Relaxed point defects in Al2Mo3O12 (Pbcn)

Each is one defect in a periodic cell, named by the atoms that it adds and removes. Nearby atoms may have rearranged, and its site needn't be the most stable one. Unless it was free, the lattice is the bulk crystal's, which may come from another functional.

One interstitial H atom (Al8HMo12O48, charge +1), loosely relaxed in r2SCAN:
69
Lattice="0 9.0467 0 0 0 9.1305 12.5413 0 0" pbc="T T T"
O 9.51 1.642 0.095
O 9.335 6.155 0.094
Al 1.477 2.269 0.242
Al 4.762 6.833 0.329
O 12.349 1.54 0.743
O 6.53 6.248 0.707
O 7.986 3.744 0.851
O 10.795 8.197 0.857
O 11.81 5.64 0.997
Mo 10.744 0.892 1.1
O 7.077 1.25 1.113
Mo 8.066 5.484 1.109
H 3.115 0.502 1.35
O 4.949 8.37 1.486
O 1.256 3.565 1.598
O 2.37 1.09 1.653
O 4.138 5.819 1.789
Mo 6.237 0.259 2.288
Mo 0.042 4.691 2.254
O 10.415 1.217 2.8
O 8.393 5.784 2.813
O 11.366 3.706 3.056
O 7.385 8.228 3.059
O 0.816 5.753 3.421
Mo 1.845 0.929 3.494
O 5.439 1.262 3.486
Mo 4.441 5.448 3.485
O 4.465 3.697 3.702
O 0.302 1.638 3.793
O 1.758 8.28 3.797
O 5.992 6.127 3.936
Al 11.003 2.265 4.237
Al 7.747 6.798 4.271
O 3.024 1.645 4.534
O 3.186 6.164 4.487
O 9.322 2.899 4.631
O 9.456 7.456 4.628
Al 4.809 2.309 4.91
Al 1.467 6.716 4.899
O 6.542 2.937 5.245
O 12.266 7.371 5.221
O 10.846 0.808 5.388
O 8.05 5.364 5.444
O 11.748 3.257 5.629
Mo 10.726 8.116 5.646
Mo 8.1 3.622 5.673
O 7.056 7.848 5.667
O 5.069 0.854 6.076
O 1.181 5.28 6.055
O 4.14 3.343 6.323
O 2.137 7.751 6.327
Mo 12.489 4.292 6.831
Mo 6.258 8.855 6.86
O 8.424 3.282 7.37
O 10.401 7.823 7.353
O 11.275 5.345 7.541
O 7.457 0.821 7.656
Mo 4.451 3.629 8.035
O 5.429 7.862 8.047
Mo 1.792 8.111 8.011
O 0.709 3.331 8.09
O 1.723 0.817 8.219
O 4.493 5.364 8.32
O 0.25 7.394 8.429
O 5.997 2.917 8.452
Al 7.778 2.278 8.829
Al 11.03 6.76 8.793
O 3.187 2.878 9.012
O 3.027 7.47 9.094

One interstitial H atom (Al8HMo12O48, atomic moments summing to 0.9 μB), loosely relaxed in r2SCAN:
69
Lattice="0 9.0467 0 0 0 9.1305 12.5413 0 0" pbc="T T T"
O 9.516 1.642 0.1
O 9.347 6.137 0.114
Al 1.51 2.239 0.297
Al 4.768 6.832 0.311
O 12.336 1.551 0.742
O 6.539 6.235 0.698
O 7.984 3.729 0.85
O 10.789 8.197 0.871
O 11.816 5.668 1.038
Mo 10.744 0.893 1.122
O 7.093 1.236 1.086
Mo 8.07 5.467 1.112
H 3.043 0.463 1.344
O 4.99 8.345 1.474
O 2.334 1.081 1.646
O 1.256 3.576 1.591
O 4.127 5.836 1.767
Mo 6.268 0.245 2.272
Mo 0.024 4.661 2.272
O 10.392 1.197 2.817
O 8.388 5.755 2.819
O 11.335 3.664 3.034
O 7.438 8.223 3.03
O 5.503 1.253 3.478
Mo 4.444 5.485 3.468
O 0.774 5.672 3.485
Mo 1.797 0.924 3.551
O 1.644 8.179 3.622
O 4.573 3.747 3.68
O 5.982 6.205 3.915
O 0.209 1.577 4.023
Al 11.04 2.236 4.274
Al 7.749 6.797 4.261
O 3.088 1.752 4.435
O 3.177 6.145 4.488
O 9.328 2.906 4.626
O 9.451 7.425 4.637
Al 1.451 6.792 4.832
Al 4.781 2.305 4.872
O 6.55 2.908 5.246
O 12.238 7.413 5.253
O 8.013 5.356 5.433
O 10.71 0.816 5.467
O 7.063 7.863 5.647
O 11.708 3.315 5.668
Mo 8.1 3.613 5.665
Mo 10.687 8.118 5.682
O 5.071 0.857 6.073
O 1.175 5.347 6.077
O 4.158 3.351 6.313
O 2.127 7.822 6.278
Mo 6.267 8.864 6.846
Mo 12.523 4.31 6.855
O 8.431 3.287 7.368
O 10.367 7.79 7.386
O 7.482 0.82 7.635
O 11.311 5.342 7.607
Mo 4.469 3.622 8.024
O 5.457 7.858 8.035
Mo 1.797 8.13 7.976
O 0.766 3.326 8.091
O 1.739 0.829 8.208
O 4.529 5.359 8.307
O 6.013 2.898 8.438
O 0.252 7.426 8.418
Al 7.796 2.271 8.815
Al 11.053 6.76 8.822
O 3.214 2.882 9.012
O 3.05 7.464 9.027

One O vacancy (Al16Mo24O95), relaxed in HSE06:
135
Lattice="0 9.0495 9.1362 0 9.0495 -9.1362 -12.6375 -9.0495 0" pbc="T T T"
O -1.747 8.261 -8.38
Mo -4.471 5.478 -8.074
O -10.72 1.367 -7.333
O -4.188 5.826 -6.38
O -1.951 10.269 -6.352
O -5.177 8.28 -6.005
Mo -10.583 0.817 -5.669
O -7.116 1.259 -5.689
Mo -8.126 5.469 -5.633
O -8.07 3.747 -5.376
O -11.065 -0.835 -5.323
O -6.585 6.156 -5.189
Al -4.821 6.787 -4.87
Al -1.61 11.313 -4.864
O -9.39 6.18 -4.654
O -9.496 1.646 -4.565
O -3.242 2.821 -4.503
O -3.113 7.454 -4.485
Al -11.158 -2.326 -4.264
Al -7.803 2.261 -4.239
O -6.021 2.9 -3.924
O -0.354 7.19 -3.938
O -4.494 5.292 -3.765
O -1.535 9.782 -3.834
O -0.878 3.294 -3.465
Mo -4.469 3.561 -3.499
Mo -1.791 8.062 -3.522
O -0.776 12.243 -3.498
O -5.492 7.778 -3.413
O -11.433 -3.815 -3.123
O -7.416 0.786 -3.087
O -11.458 5.262 -3.135
O -10.518 7.735 -2.777
O -10.595 -1.343 -2.731
O -8.401 3.268 -2.748
Mo -12.627 -4.796 -2.309
Mo -6.283 -0.257 -2.268
Mo -12.607 4.226 -2.326
Mo -6.317 8.806 -2.275
O -4.194 3.225 -1.8
O -2.065 7.773 -1.818
O -4.238 12.317 -1.791
O -5.141 9.83 -1.477
O -1.133 14.283 -1.495
O -5.122 0.749 -1.428
O -1.101 5.279 -1.418
O -11.767 -5.852 -1.231
O -11.769 3.231 -1.172
O -7.153 -1.255 -1.133
O -7.163 7.823 -1.11
Mo -10.797 8.054 -1.077
Mo -10.814 -0.999 -1.034
Mo -8.134 3.562 -1.048
O -8.06 -3.775 -0.802
O -10.85 0.734 -0.805
O -8.061 5.288 -0.783
O -12.337 7.348 -0.661
O -6.599 2.848 -0.627
O -6.616 11.884 -0.624
O -12.345 -1.68 -0.541
Al -4.826 2.25 -0.297
Al -1.497 6.763 -0.297
Al -4.83 11.298 -0.293
Al -1.474 15.79 -0.336
O -9.41 -6.203 -0.073
O -9.533 -1.697 -0.069
O -9.4 2.847 -0.073
O -9.545 7.357 -0.074
O -3.241 6.171 0.03
O -3.086 10.729 0.064
O -3.203 15.19 0.054
O -3.116 1.645 0.15
Al -11.154 -6.801 0.263
Al -7.797 -2.272 0.308
Al -11.128 2.225 0.293
Al -7.811 6.791 0.326
O -0.334 1.674 0.504
O -5.998 -2.853 0.622
O -6.021 6.197 0.639
O -0.286 10.659 0.607
O -4.564 3.757 0.806
O -1.813 8.268 0.792
O -4.572 12.798 0.827
Mo -1.802 0.931 1.049
Mo -1.836 9.994 1.048
Mo -4.486 5.485 1.052
O -5.462 10.266 1.13
O -0.825 14.805 1.121
O -5.496 1.247 1.154
O -0.938 5.758 1.213
O -11.501 -5.219 1.305
O -11.491 3.701 1.417
O -7.486 -0.787 1.469
O -7.491 8.273 1.483
O -8.388 -3.269 1.8
O -10.525 1.258 1.806
O -8.412 5.794 1.817
Mo -12.628 -4.309 2.265
Mo -6.337 0.24 2.298
Mo -6.314 9.283 2.294
Mo -0.001 13.767 2.259
O -4.194 5.798 2.751
O -2.105 10.297 2.752
O -1.036 3.607 3.121
O -5.158 8.255 3.114
O -1.183 12.758 3.066
O -11.759 -3.315 3.401
O -7.179 1.254 3.443
O -11.765 5.661 3.428
Mo -10.814 0.94 3.502
Mo -8.146 5.482 3.517
O -10.878 -0.789 3.749
O -8.121 3.753 3.778
O -12.351 1.645 3.929
O -6.593 6.151 3.954
Al -4.815 6.786 4.249
Al -1.505 11.293 4.244
O -9.565 1.638 4.507
O -9.397 6.213 4.494
O -3.075 7.371 4.616
O -3.285 2.798 4.65
Al -11.124 -2.291 4.857
Al -7.848 2.253 4.885
O -6.066 2.902 5.22
O -0.28 7.35 5.168
O -4.524 5.284 5.369
O -1.745 9.792 5.369
Mo -4.521 3.566 5.649
Mo -1.812 8.06 5.607
O -5.445 7.785 5.714
O -7.472 0.774 6.027
O -8.443 3.232 6.384
O -2.09 7.715 7.3
Mo -8.149 3.548 8.081
O -10.853 0.729 8.315
